Relaxed crystal structures

GeSi3 (C2/m), relaxed in r2SCAN:
{"group": "C2/m", "cell": {"a": 12.881, "b": 3.886, "c": 6.73, "beta": 100.02}, "sites": [["Ge", "4i", 0.0966, 0, 0.0321], ["Si", "4i", 0.1564, 0, 0.7135], ["Si", "4i", 0.3419, 0, 0.7753], ["Si", "4i", 0.4068, 0, 0.4688]]}

GeSi3 (Pmma), relaxed in r2SCAN:
{"group": "Pmma", "cell": {"a": 3.885, "b": 7.773, "c": 5.496}, "sites": [["Ge", "2e", 0.25, 0, 0.1326], ["Si", "4k", 0.25, 0.2556, 0.3775], ["Si", "2f", 0.25, 0.5, 0.1231]]}

GeSi3 (C2/m), relaxed in r2SCAN:
{"group": "C2/m", "cell": {"a": 10.991, "b": 15.545, "c": 9.518, "beta": 125.26}, "sites": [["Ge", "4i", 0.87, 0, 0.8757], ["Ge", "4i", 0.13, 0, 0.3793], ["Ge", "8j", 0.0022, 0.1279, 0.6294], ["Si", "4i", 0.3762, 0, 0.8765], ["Si", "4i", 0.6192, 0, 0.3689], ["Si", "8j", 0.8754, 0.2503, 0.8759], ["Si", "8j", 0.1269, 0.2525, 0.3741], ["Si", "8j", 0.2533, 0.1276, 0.126], ["Si", "8j", 0.7449, 0.1253, 0.1204], ["Si", "8j", 0.4997, 0.125, 0.6246]]}

GeSi3 (P-6m2), relaxed in r2SCAN:
{"group": "P-6m2", "cell": {"a": 3.869, "c": 12.794}, "sites": [["Ge", "2g", 0, 0, 0.0962], ["Si", "2h", "1/3", "2/3", 0.1606], ["Si", "2h", "1/3", "2/3", 0.3457], ["Si", "2g", 0, 0, 0.4072]]}

GeSi3 (C2221), relaxed in r2SCAN:
{"group": "C222_1", "cell": {"a": 7.772, "b": 15.546, "c": 5.495}, "sites": [["Ge", "8c", 0.1296, 0.0647, 0.6255], ["Si", "8c", 0.6206, 0.0631, 0.6201], ["Si", "8c", 0.1238, 0.3118, 0.6241], ["Si", "8c", 0.6262, 0.3104, 0.6303]]}
